Relaxed structures: P4/mcc TaTe4(100) on Fm-3m Cu(110)

2 cells of TaTe4(100) on 10 of Cu(110), with [001] along [001]; the film is strained by +4.0% and −3.7% in the plane and +0.6% along its normal. The learned potential PET-MAD placed the film on the substrate, for up to three pairs of terminations. DFT then relaxed up to 6 Å on each side of the interface, with the rest of the substrate held and the rest of the film rigid, and the same atoms of each slab alone.

The interface (100 Cu, 8 Ta and 32 Te atoms), relaxed in r2SCAN+rVV10:
140
Lattice="0 7.1388 0 -12.6197 0 0 0 0 38.4" pbc="T T F"
Cu -11.354 1.783 7.332
Cu -8.83 1.783 7.332
Cu -6.306 1.783 7.332
Cu -3.782 1.783 7.332
Cu -1.258 1.783 7.332
Cu -11.354 5.352 7.332
Cu -8.83 5.352 7.332
Cu -6.306 5.352 7.332
Cu -3.782 5.352 7.332
Cu -1.258 5.352 7.332
Cu -12.616 3.568 8.467
Cu -10.092 3.568 8.467
Cu -7.568 3.568 8.467
Cu -5.044 3.568 8.467
Cu -2.52 3.568 8.467
Cu -12.616 7.137 8.467
Cu -10.092 7.137 8.467
Cu -7.568 7.137 8.467
Cu -5.044 7.137 8.467
Cu -2.52 7.137 8.467
Cu -11.353 1.785 9.764
Cu -8.829 1.785 9.764
Cu -6.305 1.785 9.764
Cu -3.781 1.785 9.764
Cu -1.257 1.785 9.764
Cu -11.353 5.354 9.764
Cu -8.829 5.354 9.764
Cu -6.305 5.354 9.764
Cu -3.781 5.354 9.764
Cu -1.257 5.354 9.764
Cu -12.618 0 10.999
Cu -10.094 0 10.999
Cu -7.57 0 10.999
Cu -5.046 0 10.999
Cu -2.523 0 10.999
Cu -12.618 3.569 10.999
Cu -10.094 3.569 10.999
Cu -7.57 3.569 10.999
Cu -5.046 3.569 10.999
Cu -2.523 3.569 10.999
Cu -11.358 1.785 12.237
Cu -8.834 1.785 12.237
Cu -6.31 1.785 12.237
Cu -3.786 1.785 12.237
Cu -1.262 1.785 12.237
Cu -11.358 5.354 12.237
Cu -8.834 5.354 12.237
Cu -6.31 5.354 12.237
Cu -3.786 5.354 12.237
Cu -1.262 5.354 12.237
Cu -12.616 0 13.513
Cu -10.1 0.002 13.512
Cu -7.576 -0.001 13.496
Cu -5.049 0.001 13.513
Cu -2.522 0.002 13.498
Cu -12.617 3.572 13.512
Cu -10.101 3.569 13.513
Cu -7.575 3.571 13.498
Cu -5.048 3.57 13.513
Cu -2.521 3.569 13.496
Cu -8.836 1.787 14.749
Cu -1.262 5.356 14.749
Cu -11.364 1.788 14.779
Cu -6.303 1.787 14.771
Cu -3.79 1.784 14.75
Cu -1.254 1.786 14.774
Cu -11.354 5.357 14.779
Cu -8.844 5.356 14.774
Cu -6.308 5.354 14.75
Cu -3.795 5.357 14.771
Cu -7.568 0.007 15.996
Cu -7.57 3.568 16.004
Cu -2.531 3.576 15.996
Cu -2.53 7.137 16.004
Cu -10.1 0.012 16.057
Cu -5.052 0 16.052
Cu -10.102 3.567 16.056
Cu -5.048 3.57 16.052
Cu 0 3.581 16.056
Cu -12.617 7.136 16.055
Cu -11.379 1.793 17.309
Cu -8.825 1.792 17.261
Cu -6.311 1.787 17.298
Cu -3.796 1.783 17.264
Cu -1.263 1.785 17.261
Cu -11.342 5.362 17.311
Cu -8.838 5.355 17.262
Cu -6.305 5.352 17.263
Cu -3.79 5.356 17.298
Cu -1.275 5.361 17.262
Cu -5.051 0.003 18.527
Cu -2.524 0.039 18.496
Cu -2.514 3.524 18.471
Cu -7.578 3.61 18.496
Cu -5.051 3.572 18.527
Cu -7.588 7.093 18.471
Cu -10.131 0.13 18.565
Cu -10.123 3.46 18.557
Cu -12.591 3.696 18.564
Cu -12.598 7.032 18.555
Te -1.147 1.797 19.983
Te -8.958 5.368 19.982
Te -6.9 1.75 20.159
Te -3.206 5.318 20.158
Te -10.251 1.683 21.176
Te -12.476 5.25 21.177
Te -3.828 1.664 21.669
Te -6.279 5.235 21.67
Ta -8.176 0.187 22.417
Ta -8.171 3.128 22.447
Ta -1.932 3.754 22.417
Ta -1.936 6.696 22.448
Te -0.01 1.657 23.143
Te -10.097 5.228 23.142
Te -6.063 1.649 23.569
Te -4.045 5.217 23.569
Te -2.595 1.66 24.528
Te -7.512 5.23 24.529
Te -9.214 1.652 24.58
Te -0.894 5.219 24.581
Te -7.199 1.645 26.936
Te -0.89 1.645 26.936
Te -9.221 5.214 26.935
Te -2.911 5.214 26.935
Te -10.282 1.646 28.117
Te -3.972 1.646 28.117
Te -12.442 5.221 28.12
Te -6.132 5.221 28.12
Ta -8.209 3.436 29.03
Ta -1.899 3.436 29.03
Ta -8.208 7.004 29.032
Ta -1.899 7.004 29.032
Te -12.482 1.647 30.128
Te -6.172 1.647 30.128
Te -10.244 5.219 30.133
Te -3.934 5.219 30.133
Te -8.877 1.644 31.22
Te -2.567 1.644 31.22
Te -7.539 5.212 31.22
Te -1.229 5.212 31.22

The strained slab of P4/mcc TaTe4(100) alone (8 Ta and 32 Te atoms), relaxed in r2SCAN+rVV10:
40
Lattice="0 7.1388 0 -12.6197 0 0 0 0 24" pbc="T T F"
Te -7.537 1.661 6.587
Te -1.228 1.661 6.587
Te -8.881 5.23 6.587
Te -2.571 5.23 6.587
Te -10.239 1.662 7.679
Te -3.929 1.662 7.679
Te -12.489 5.231 7.679
Te -6.179 5.231 7.679
Ta -8.209 3.446 8.77
Ta -1.899 3.446 8.77
Ta -8.209 7.016 8.77
Ta -1.899 7.016 8.77
Te -12.44 1.662 9.692
Te -6.13 1.662 9.692
Te -10.288 5.231 9.691
Te -3.978 5.231 9.691
Te -9.181 1.662 10.854
Te -2.871 1.662 10.854
Te -7.239 5.231 10.855
Te -0.929 5.231 10.855
Te -7.2 1.656 13.078
Te -0.89 1.656 13.078
Te -9.222 5.225 13.077
Te -2.912 5.225 13.077
Te -10.283 1.657 14.259
Te -3.973 1.657 14.259
Te -12.443 5.232 14.263
Te -6.133 5.232 14.263
Ta -8.21 3.447 15.172
Ta -1.9 3.447 15.172
Ta -8.209 7.015 15.174
Ta -1.899 7.015 15.174
Te -12.482 1.658 16.27
Te -6.173 1.658 16.27
Te -10.245 5.23 16.275
Te -3.935 5.23 16.275
Te -8.877 1.655 17.363
Te -2.567 1.655 17.363
Te -7.54 5.223 17.362
Te -1.23 5.223 17.362
